Relaxed structures from a DFT study of interstitial H near the interface of amorphous HfO2 on amorphous InGa3Zn2O8

They can include metastable forms and reference structures, such as a clean host or a free molecule. Learned potentials proposed many of the starting structures, and made any amorphous part.

A periodic cell (Ga30HHf40In10O160Zn20, charge -1), relaxed in r2SCAN:
261
Lattice="11 0 0 0 11 0 0 0 25.96" pbc="T T T"
Ga 0.864 4.853 0.152
O 0.525 1.296 0.46
Ga 1.808 9.384 0.533
O 4.49 5.752 0.708
O 4.469 10.84 0.68
O 0.482 8.109 0.84
Zn 4.548 1.86 0.897
O 10.249 5.847 0.927
O 3.395 8.414 0.91
In 9.723 2.413 1.079
O 7.668 9.974 1.301
Zn 7.171 0.846 1.681
O 1.8 5.493 1.662
O 7.155 5.845 1.674
Zn 7.068 7.956 1.745
In 9.765 9.823 1.817
Zn 5.633 4.568 1.952
O 1.084 10.35 1.971
O 6.084 2.604 2.06
Ga 4.531 9.733 2.138
Ga 1.377 1.277 2.168
Ga 0.485 6.771 2.247
O 3.127 1.981 2.309
O 8.995 7.779 2.322
O 0.585 3.034 2.427
In 3.443 6.746 2.427
O 9.31 0.847 2.488
O 8.843 3.71 2.501
Ga 8.872 5.597 2.487
Zn 2.603 3.82 2.731
O 5.234 8.038 2.853
O 5.791 0.048 3.06
O 1.693 7.807 3.179
O 4.221 4.893 3.361
Zn 7.408 2.94 3.491
O 10.56 5.791 3.541
O 3.369 10.104 3.535
Zn 4.082 0.967 3.748
Ga 1.513 9.621 3.737
Ga 0.162 4.082 3.912
O 10.299 9.608 3.982
O 1.155 0.722 4.1
O 8.15 6.015 4.263
In 10.07 0.788 4.498
In 9.05 7.915 4.472
Ga 6.767 10.6 4.52
O 1.889 4.3 4.603
Ga 5.428 7.825 4.713
O 7.083 8.825 4.728
O 3.493 6.901 4.884
O 8.049 0.876 5.016
O 10.23 2.965 5.04
O 6.606 3.501 5.092
Ga 3.485 5.047 5.163
O 3.683 1.927 5.314
Ga 7.218 5.143 5.534
O 1.615 9.292 5.61
O 5.887 6.377 5.725
O 5.873 0.197 6.025
In 1.9 1.187 6.034
Ga 2.765 8.009 6.144
Zn 5.064 2.867 6.185
O 9.729 7.863 6.447
O 4.583 8.649 6.383
O 10.811 0.298 6.576
Zn 10.991 9.296 6.668
Ga 7.458 1.066 6.798
Ga 10.451 3.368 6.809
O 4.084 4.506 6.847
Ga 4.745 10.336 7.15
O 1.064 2.623 7.315
O 10.541 5.115 7.31
O 7.944 5.156 7.259
Zn 5.675 7.192 7.417
O 3.034 10.969 7.416
O 6.32 2.3 7.586
O 9.103 2.286 7.591
Ga 9.128 6.579 7.616
O 2.051 7.397 7.726
O 8.312 10.725 7.838
Ga 9.935 0.601 8.225
Zn 0.942 5.85 8.283
O 7.413 7.608 8.254
In 7.708 3.578 8.671
O 0.394 9.78 8.667
O 5.773 10.362 8.665
Ga 4.219 4.639 8.779
O 4.563 6.621 8.898
Ga 7.458 9.38 8.889
Ga 2.194 10.292 8.912
Zn 1.78 2.629 9.017
Zn 5.468 1.521 9.194
O 3.78 2.844 9.156
O 10.209 6.875 9.21
Ga 2.865 7.356 9.465
O 6.029 4.588 9.598
O 2.38 5.436 9.609
O 3.466 9.143 9.597
O 1.955 0.746 9.967
Ga 10.731 8.656 10.023
O 9.923 0.975 10.055
O 7.196 2.01 10.081
In 6.338 6.612 10.204
O 8.964 9.287 10.158
O 8.883 4.135 10.437
O 6.448 8.8 10.515
O 1.344 7.809 10.614
Ga 9.57 5.848 10.679
Ga 4.888 9.875 10.667
O 4.849 0.702 10.806
O 1.144 3.115 10.756
Ga 8.322 0.901 11.028
Zn 0.508 0.422 11.152
In 3.304 1.977 11.217
O 8.161 6.821 11.209
Ga 1.852 4.773 11.422
Zn 7.209 3.445 11.52
O 3.555 4.004 11.7
O 10.993 5.308 11.686
Ga 7.978 8.765 11.72
O 5.071 6.678 11.868
O 0.106 9.589 11.882
In 10.261 3.137 12.021
O 7.728 10.645 12.23
O 4.54 9.372 12.391
O 8.328 2.089 12.506
Ga 4.735 5.057 12.537
Ga 1.144 8.023 12.508
O 10.939 1.273 12.802
O 2.13 6.307 12.833
O 2.756 0.9 12.907
O 6.265 4.144 12.948
Zn 5.698 8.05 13.196
O 1.283 3.696 13.31
O 10.595 7.383 13.41
O 7.607 8.204 13.412
Zn 10.369 10.402 13.477
Zn 3.467 10.214 13.628
O 9.707 4.2 13.809
Hf 0.267 5.502 13.877
Hf 7.414 0.795 14.092
Hf 1.512 1.903 14.1
O 2.111 8.609 14.07
O 4.344 5.233 14.391
Zn 8.915 7.368 14.564
O 5.713 2.026 14.685
Hf 3.196 6.906 14.72
O 8.94 10.673 14.748
Hf 5.83 4.024 15.022
O 4.927 7.939 14.972
O 0.579 10.878 15.06
O 8.427 2.123 15.349
O 6.133 10.611 15.253
O 1.685 5.638 15.373
O 2.965 2.381 15.483
O 3.327 10.553 15.522
O 7.418 5.053 15.573
O 10.114 5.928 15.627
O 0.259 2.325 15.679
Hf 9.225 4.03 15.84
Hf 9.937 0.865 16.115
Hf 4.611 0.986 16.105
Hf 1.577 9.466 16.139
O 7.957 7.837 16.191
Hf 6.184 8.863 16.427
O 2.697 7.66 16.598
O 0.004 8.119 16.686
O 5.444 3.976 16.993
Hf 1.833 3.016 17.126
O 0.004 4.144 17.114
Hf 0.727 6.227 17.095
O 10.162 10.393 17.491
O 5.98 1.233 17.576
O 5.496 7.21 17.551
O 8.485 4.3 17.725
Hf 9.16 8.507 17.747
Hf 6.903 5.66 17.774
O 3.53 1.91 17.859
O 9.521 1.857 17.886
O 4.963 9.747 17.898
O 7.523 9.723 17.87
O 2.2 10.048 17.878
O 2.232 4.843 18.006
O 1.066 1.724 18.438
Hf 3.693 8.114 18.433
O 8.262 6.869 18.706
Hf 5.307 2.881 18.764
Hf 10.088 3.664 18.938
O 10.779 5.792 18.923
O 1.669 7.528 18.983
Hf 10.105 0.432 19.25
Hf 6.435 10.971 19.195
Hf 2.711 0.504 19.271
O 6.127 4.798 19.389
O 10.152 8.462 19.545
O 3.856 6.489 19.656
O 6.942 2.133 19.772
O 4.662 0.957 19.944
Hf 1.81 5.628 19.919
O 3.287 9.442 20.092
O 0.813 10.786 20.139
O 8.38 10.837 20.099
O 0.784 3.888 20.29
O 8.904 4.547 20.301
O 4.19 3.502 20.365
O 9.946 2.084 20.459
Hf 9.48 6.528 20.47
Hf 0.99 8.792 20.514
O 6.154 9.773 20.892
O 2.384 1.616 21.011
Hf 4.768 5.369 21.16
Hf 7.599 3.298 21.278
O 0.418 6.812 21.273
O 8.086 7.725 21.338
Hf 0.619 2.293 21.573
O 2.674 5.639 21.736
Hf 8.098 9.674 21.799
Hf 4.224 2.043 21.924
Hf 4.384 9.095 21.893
O 10.282 9.526 21.923
O 6.67 4.968 21.954
O 5.291 7.222 22.024
O 2.29 8.475 22.15
O 4.298 0 22.51
O 6.237 2.194 22.478
O 9.154 5.76 22.532
O 4.298 4.047 22.834
O 8.722 2.812 22.89
Hf 7.238 6.73 22.967
O 0.539 3.517 23.11
Hf 1.625 6.796 23.071
O 0.424 0.977 23.272
O 7.116 8.784 23.444
O 8.659 10.786 23.485
O 3.11 1.793 23.661
Hf 10.652 10.192 23.747
Hf 9.736 4.328 23.817
O 0.332 8.243 23.971
O 4.226 9.027 24.058
Hf 7.092 2.25 24.392
O 3.102 6.407 24.379
O 0.299 5.822 24.507
O 5.781 6.005 24.452
Hf 3.912 0.028 24.56
O 6.068 0.376 24.649
Hf 4.152 4.533 24.72
Hf 1.388 2.106 24.778
O 8.401 6.774 24.768
O 8.063 3.987 25
O 1.897 10.378 24.951
Hf 7.463 9.986 25.135
O 5.404 3.038 25.336
Hf 4.604 7.528 25.337
O 2.341 3.87 25.417
Hf 10.175 7.387 25.386
O 10.711 3.471 25.515
O 9.586 9.461 25.503
H 3.024 1.496 25.841
Zn 7.223 5.526 25.765
O 8.165 1.323 25.892
O 6.283 8.391 25.943

A periodic cell (Ga30HHf40In10O160Zn20, net moment 1 μB), relaxed in r2SCAN:
261
Lattice="11 0 0 0 11 0 0 0 25.96" pbc="T T T"
O 6.281 8.38 0.001
Ga 0.868 4.835 0.179
O 0.637 1.326 0.381
Ga 1.799 9.358 0.544
O 4.306 0.023 0.658
O 4.513 5.807 0.752
O 0.515 8.056 0.82
O 10.272 5.822 0.942
O 3.447 8.477 0.901
Zn 4.739 1.948 0.996
In 9.738 2.425 1.085
H 4.1 3.82 1.227
O 7.685 9.957 1.317
Zn 7.272 0.843 1.697
O 1.836 5.496 1.668
O 7.169 5.823 1.703
Zn 7.061 7.946 1.777
In 9.774 9.796 1.821
O 1.028 10.352 1.942
Ga 1.382 1.274 2.143
O 6.262 2.584 2.133
Zn 5.707 4.543 2.096
Ga 4.496 9.781 2.079
O 3.14 1.958 2.245
Ga 0.507 6.756 2.257
O 9.007 7.763 2.325
O 0.597 3.025 2.377
O 9.35 0.846 2.468
Ga 8.89 5.594 2.522
In 3.462 6.777 2.47
O 8.907 3.708 2.555
Zn 2.669 3.825 2.696
O 5.229 8.076 2.859
O 5.76 0.04 2.995
O 1.699 7.839 3.155
O 4.26 4.925 3.412
O 3.338 10.128 3.482
Zn 7.574 2.839 3.634
O 10.587 5.789 3.555
Zn 4.05 0.96 3.747
Ga 1.493 9.643 3.733
Ga 0.171 4.059 3.876
O 10.297 9.619 3.98
O 1.164 0.733 4.077
O 8.166 6.032 4.282
In 10.08 0.78 4.503
O 1.911 4.26 4.546
In 9.056 7.929 4.484
Ga 6.749 10.632 4.467
Ga 5.441 7.872 4.713
O 7.101 8.868 4.701
O 8.017 0.966 4.931
O 3.458 6.905 4.887
O 10.244 2.957 5.027
O 6.596 3.542 5.09
Ga 3.462 5.057 5.178
O 3.68 1.944 5.294
Ga 7.203 5.176 5.543
O 1.611 9.316 5.599
O 5.884 6.423 5.719
O 5.872 0.225 5.977
In 1.893 1.219 6.028
Ga 2.755 8.03 6.139
Zn 5.057 2.895 6.173
O 4.575 8.684 6.35
O 9.733 7.886 6.451
O 10.806 0.315 6.556
Zn 0.003 9.307 6.687
Ga 7.45 1.099 6.764
Ga 10.442 3.392 6.797
O 4.07 4.521 6.849
Ga 4.742 10.372 7.119
O 1.051 2.642 7.314
O 10.534 5.138 7.294
O 7.933 5.179 7.265
Zn 5.656 7.222 7.416
O 3.03 10.998 7.402
O 6.308 2.315 7.571
O 9.085 2.307 7.562
Ga 9.116 6.604 7.617
O 2.035 7.427 7.72
O 8.31 10.746 7.78
Ga 9.922 0.625 8.207
O 7.404 7.636 8.231
Zn 0.926 5.876 8.281
O 5.778 10.396 8.622
In 7.69 3.597 8.668
O 0.391 9.813 8.66
Ga 4.204 4.656 8.784
O 4.548 6.645 8.888
Ga 7.446 9.411 8.855
Ga 2.196 10.323 8.907
Zn 1.768 2.651 9.019
O 3.768 2.857 9.149
Zn 5.462 1.527 9.178
O 10.202 6.897 9.206
Ga 2.854 7.381 9.456
O 6.012 4.611 9.591
O 2.37 5.456 9.599
O 3.464 9.167 9.583
O 1.948 0.769 9.97
O 9.911 1.003 10.038
Ga 10.718 8.686 10.014
O 7.18 2.035 10.075
O 8.945 9.326 10.128
In 6.328 6.634 10.19
O 8.867 4.155 10.434
O 6.429 8.824 10.486
O 1.338 7.833 10.6
Ga 9.559 5.866 10.673
Ga 4.872 9.885 10.675
O 4.843 0.707 10.788
O 1.134 3.137 10.759
Ga 8.307 0.921 11.01
Zn 0.491 0.446 11.145
In 3.311 1.994 11.208
O 8.153 6.852 11.186
Ga 1.845 4.8 11.414
Zn 7.21 3.464 11.531
O 3.546 4.024 11.685
O 10.979 5.323 11.684
Ga 7.957 8.796 11.689
O 5.074 6.691 11.863
O 0.086 9.605 11.855
In 10.263 3.142 12.01
O 7.696 10.671 12.21
O 4.525 9.376 12.392
O 8.338 2.1 12.494
Ga 4.733 5.068 12.522
Ga 1.139 8.043 12.493
O 10.966 1.291 12.816
O 2.113 6.325 12.818
O 2.798 0.933 12.922
O 6.243 4.135 12.963
Zn 5.694 8.059 13.192
O 1.285 3.722 13.326
O 10.59 7.41 13.401
O 7.598 8.236 13.383
Zn 10.366 10.405 13.464
Zn 3.459 10.223 13.633
O 9.707 4.197 13.803
Hf 0.249 5.522 13.866
Hf 7.408 0.803 14.079
Hf 1.548 1.938 14.096
O 2.108 8.623 14.056
O 4.303 5.243 14.37
Zn 8.921 7.444 14.537
O 5.719 2.025 14.688
Hf 3.179 6.925 14.706
O 8.919 10.674 14.729
Hf 5.751 4.019 15.029
O 4.917 7.946 14.968
O 0.536 10.808 15.045
O 8.455 2.135 15.329
O 6.121 10.615 15.262
O 1.661 5.67 15.361
O 3.016 2.434 15.491
O 3.304 10.573 15.529
O 7.339 5.065 15.579
O 10.073 5.954 15.609
O 0.375 2.213 15.745
Hf 9.142 4.081 15.803
Hf 9.934 0.852 16.099
Hf 4.598 0.992 16.102
Hf 1.563 9.466 16.147
O 7.947 7.879 16.158
Hf 6.165 8.864 16.421
O 2.695 7.674 16.597
O 10.991 8.114 16.695
O 5.409 3.941 17.011
Hf 1.823 2.996 17.142
O 10.959 4.128 17.056
Hf 0.687 6.214 17.076
O 5.473 7.185 17.542
O 10.124 10.386 17.491
O 5.944 1.204 17.599
O 8.439 4.274 17.711
Hf 9.135 8.497 17.736
Hf 6.852 5.634 17.787
O 9.511 1.836 17.874
O 3.494 1.88 17.883
O 4.943 9.711 17.925
O 7.495 9.706 17.891
O 2.149 10.096 17.888
O 2.187 4.83 18.008
Hf 3.681 8.085 18.427
O 1.039 1.782 18.546
O 8.237 6.85 18.677
Hf 5.277 2.845 18.784
Hf 10.052 3.65 18.894
O 10.751 5.771 18.901
O 1.652 7.517 18.98
Hf 10.065 0.418 19.245
Hf 6.405 10.94 19.209
Hf 2.67 0.503 19.308
O 6.072 4.776 19.402
O 10.133 8.443 19.539
O 3.837 6.465 19.669
O 6.918 2.098 19.774
Hf 1.778 5.623 19.915
O 4.627 0.931 19.982
O 3.249 9.424 20.088
O 8.357 10.807 20.116
O 0.769 10.792 20.173
O 0.727 3.901 20.314
O 8.854 4.531 20.26
O 9.853 2.085 20.449
O 4.188 3.443 20.416
Hf 9.46 6.504 20.44
Hf 0.967 8.774 20.509
O 6.134 9.744 20.923
O 2.36 1.607 21.12
Hf 4.744 5.326 21.16
Hf 7.612 3.252 21.268
O 0.407 6.791 21.264
O 8.047 7.684 21.311
Hf 0.553 2.287 21.52
O 2.658 5.587 21.736
Hf 8.094 9.627 21.802
Hf 4.364 9.046 21.858
O 10.261 9.466 21.927
Hf 4.213 2.002 21.98
O 6.638 4.899 21.968
O 5.288 7.177 22.018
O 2.28 8.435 22.145
O 6.231 2.129 22.477
O 9.137 5.721 22.474
O 4.224 10.963 22.513
O 8.711 2.801 22.912
O 4.24 3.965 22.881
Hf 7.236 6.671 22.943
O 0.476 3.467 23.116
Hf 1.63 6.756 23.069
O 0.424 0.925 23.219
O 7.188 8.703 23.481
O 8.662 10.76 23.483
Hf 10.655 10.145 23.734
Hf 9.665 4.365 23.852
O 3.171 1.715 24.01
O 0.327 8.199 23.963
O 4.268 8.93 24.008
Hf 7.13 2.173 24.375
O 3.107 6.349 24.392
O 0.307 5.782 24.503
O 5.785 5.945 24.469
Hf 3.933 10.871 24.557
O 6.08 0.295 24.665
Hf 1.268 2.161 24.658
O 8.456 6.595 24.739
Hf 4.153 4.463 24.754
O 8.038 3.921 25.03
O 1.925 10.304 24.952
Hf 7.494 9.942 25.145
O 5.454 2.981 25.335
Hf 4.624 7.461 25.34
O 2.319 3.826 25.427
Hf 10.185 7.346 25.388
O 10.673 3.483 25.516
O 9.597 9.408 25.501
Zn 7.208 5.463 25.8
O 8.22 1.27 25.876

A periodic cell (Ga30HHf40In10O160Zn20, charge +1), relaxed in r2SCAN:
261
Lattice="11 0 0 0 11 0 0 0 25.96" pbc="T T T"
O 6.235 8.363 0.051
Ga 0.856 4.82 0.173
O 0.643 1.32 0.365
Ga 1.824 9.347 0.561
O 4.3 5.717 0.726
O 4.304 10.994 0.66
O 0.489 8.085 0.828
H 3.34 5.542 0.863
O 10.296 5.814 0.946
Zn 4.831 1.911 1
O 3.451 8.423 0.962
In 9.753 2.409 1.076
O 7.713 9.937 1.32
O 1.883 5.522 1.649
Zn 7.302 0.822 1.694
O 7.096 5.752 1.783
Zn 7.076 7.933 1.779
In 9.805 9.797 1.792
O 1.061 10.374 1.937
Ga 1.44 1.285 2.101
Ga 4.509 9.765 2.073
O 3.195 2.023 2.171
O 6.326 2.518 2.205
Ga 0.529 6.768 2.232
O 0.621 3.029 2.347
O 9.005 7.734 2.306
O 9.354 0.856 2.495
Ga 8.892 5.632 2.515
O 9.004 3.738 2.587
Zn 2.607 3.807 2.733
Zn 5.905 4.397 2.672
In 3.463 6.857 2.757
O 5.256 8.074 2.942
O 5.777 0.003 2.98
O 1.667 7.878 3.17
O 4.175 4.893 3.43
O 3.352 10.142 3.469
O 10.614 5.822 3.551
Zn 4.075 0.981 3.689
Zn 7.802 2.721 3.714
Ga 1.507 9.688 3.744
Ga 0.078 4.04 3.833
O 10.349 9.625 3.942
O 1.208 0.766 4.064
O 8.196 6.077 4.287
Ga 6.798 10.69 4.441
In 10.133 0.756 4.522
In 9.183 7.914 4.475
O 1.817 4.143 4.585
O 7.257 8.949 4.7
O 6.521 3.694 4.815
Ga 5.655 7.991 4.76
O 8.05 1.024 4.941
O 10.166 2.957 5.021
O 3.276 6.77 4.974
O 3.733 1.982 5.237
Ga 3.337 4.95 5.24
Ga 7.212 5.217 5.525
O 1.641 9.335 5.606
O 5.877 6.459 5.684
O 5.91 0.222 5.959
In 1.954 1.261 6.011
Zn 5.133 2.921 6.097
Ga 2.75 8.02 6.156
O 4.594 8.683 6.289
O 9.786 7.88 6.457
O 10.846 0.321 6.552
Zn 0.051 9.303 6.72
Ga 7.481 1.063 6.801
Ga 10.459 3.387 6.791
O 4.108 4.489 6.853
Ga 4.763 10.367 7.091
O 7.933 5.166 7.228
O 1.087 2.667 7.289
O 10.531 5.131 7.308
O 3.061 0.014 7.388
Zn 5.639 7.181 7.416
O 6.355 2.352 7.499
O 9.119 2.292 7.576
Ga 9.122 6.603 7.612
O 2.021 7.463 7.748
O 8.36 10.716 7.765
Ga 9.964 0.606 8.22
O 7.409 7.624 8.197
Zn 0.915 5.893 8.302
O 5.819 10.419 8.574
In 7.719 3.598 8.663
O 0.398 9.838 8.671
Ga 4.205 4.637 8.793
Ga 7.457 9.394 8.842
O 4.544 6.633 8.885
Ga 2.221 10.332 8.897
Zn 1.765 2.646 9.017
Zn 5.462 1.541 9.139
O 3.779 2.836 9.14
O 10.204 6.9 9.207
Ga 2.857 7.382 9.47
O 6.022 4.603 9.576
O 2.372 5.45 9.597
O 3.489 9.17 9.565
O 1.955 0.77 9.963
O 9.917 0.996 10.046
O 7.181 2.023 10.037
Ga 10.724 8.696 10.025
O 8.944 9.319 10.12
In 6.322 6.623 10.195
O 8.863 4.157 10.429
O 6.424 8.819 10.46
O 1.347 7.84 10.603
O 1.124 3.132 10.749
Ga 9.558 5.868 10.675
Ga 4.876 9.882 10.686
O 4.855 0.701 10.758
Ga 8.3 0.913 10.997
Zn 0.503 0.448 11.151
In 3.326 1.981 11.205
O 8.147 6.852 11.177
Ga 1.841 4.785 11.418
Zn 7.197 3.455 11.514
O 3.55 4.017 11.664
O 10.975 5.317 11.682
Ga 7.949 8.794 11.683
O 5.061 6.688 11.858
O 0.085 9.601 11.852
In 10.254 3.134 12.005
O 7.685 10.665 12.198
O 4.53 9.375 12.398
O 8.325 2.096 12.476
Ga 4.724 5.063 12.52
Ga 1.136 8.036 12.497
O 10.96 1.288 12.818
O 2.11 6.317 12.818
O 2.792 0.923 12.913
O 6.237 4.13 12.95
Zn 5.69 8.049 13.196
O 1.292 3.719 13.312
O 10.585 7.402 13.399
O 7.593 8.23 13.377
Zn 10.36 10.402 13.46
Zn 3.452 10.214 13.637
O 9.709 4.182 13.803
Hf 0.245 5.513 13.865
Hf 7.402 0.794 14.074
Hf 1.546 1.937 14.089
O 2.104 8.614 14.059
O 4.299 5.232 14.367
Zn 8.915 7.435 14.534
O 5.715 2.017 14.683
Hf 3.174 6.912 14.707
O 8.913 10.666 14.725
Hf 5.753 4.011 15.02
O 4.911 7.936 14.967
O 0.528 10.797 15.044
O 8.45 2.126 15.324
O 6.115 10.607 15.257
O 1.656 5.654 15.362
O 3.012 2.426 15.486
O 3.297 10.565 15.531
O 7.34 5.056 15.576
O 10.069 5.942 15.608
O 0.37 2.208 15.738
Hf 9.14 4.069 15.802
Hf 9.93 0.843 16.096
Hf 4.593 0.983 16.097
Hf 1.554 9.454 16.141
O 7.937 7.86 16.159
Hf 6.16 8.856 16.416
O 2.686 7.661 16.595
O 10.983 8.104 16.695
O 5.409 3.942 17.006
Hf 1.819 2.987 17.138
O 10.954 4.116 17.061
Hf 0.68 6.203 17.074
O 5.466 7.183 17.541
O 10.117 10.376 17.49
O 5.944 1.197 17.597
O 8.434 4.27 17.716
Hf 9.13 8.486 17.732
Hf 6.848 5.634 17.777
O 9.505 1.826 17.875
O 3.493 1.867 17.876
O 4.939 9.709 17.924
O 7.491 9.698 17.885
O 2.148 10.071 17.89
O 2.183 4.821 18.009
Hf 3.672 8.084 18.42
O 1.04 1.768 18.542
O 8.228 6.845 18.685
Hf 5.278 2.843 18.768
Hf 10.041 3.643 18.895
O 10.741 5.761 18.905
O 1.643 7.506 18.982
Hf 10.046 0.405 19.245
Hf 6.393 10.923 19.198
Hf 2.658 0.491 19.294
O 6.072 4.777 19.402
O 10.119 8.434 19.543
O 3.837 6.473 19.671
O 6.907 2.094 19.78
Hf 1.77 5.61 19.91
O 4.62 0.919 19.983
O 3.241 9.414 20.091
O 8.338 10.792 20.12
O 0.756 10.782 20.169
O 0.722 3.886 20.314
O 8.854 4.524 20.281
O 4.176 3.435 20.387
Hf 9.446 6.5 20.443
O 9.843 2.072 20.451
Hf 0.958 8.764 20.501
O 6.117 9.719 20.919
O 2.354 1.586 21.119
Hf 4.748 5.319 21.133
Hf 7.606 3.239 21.271
O 0.393 6.781 21.265
O 8.027 7.662 21.338
Hf 0.55 2.272 21.51
O 2.654 5.579 21.729
Hf 8.069 9.61 21.801
Hf 4.22 1.971 21.933
Hf 4.351 9.025 21.852
O 10.236 9.462 21.923
O 6.632 4.888 21.984
O 5.273 7.152 22.057
O 2.267 8.427 22.147
O 6.229 2.113 22.492
O 9.126 5.725 22.514
O 4.222 10.942 22.515
O 4.243 3.936 22.828
O 8.707 2.781 22.919
Hf 7.223 6.65 22.976
O 0.481 3.455 23.113
Hf 1.614 6.745 23.055
O 0.428 0.912 23.227
O 7.163 8.684 23.503
O 8.636 10.745 23.487
Hf 10.633 10.137 23.723
Hf 9.663 4.34 23.849
O 3.183 1.727 24.01
O 0.307 8.191 23.958
O 4.258 8.921 24.021
Hf 7.13 2.161 24.381
O 3.093 6.33 24.38
O 0.296 5.773 24.505
Hf 1.278 2.161 24.645
O 5.755 5.913 24.552
Hf 3.931 10.877 24.555
O 6.083 0.29 24.691
Hf 4.16 4.413 24.684
O 8.412 6.592 24.808
O 8.033 3.909 25.035
O 1.954 10.284 24.967
Hf 7.483 9.915 25.146
Hf 4.58 7.467 25.329
O 5.445 2.982 25.383
Hf 10.169 7.335 25.381
O 10.674 3.472 25.511
O 2.338 3.825 25.46
O 9.586 9.402 25.494
O 8.239 1.269 25.882
Zn 7.174 5.391 25.875
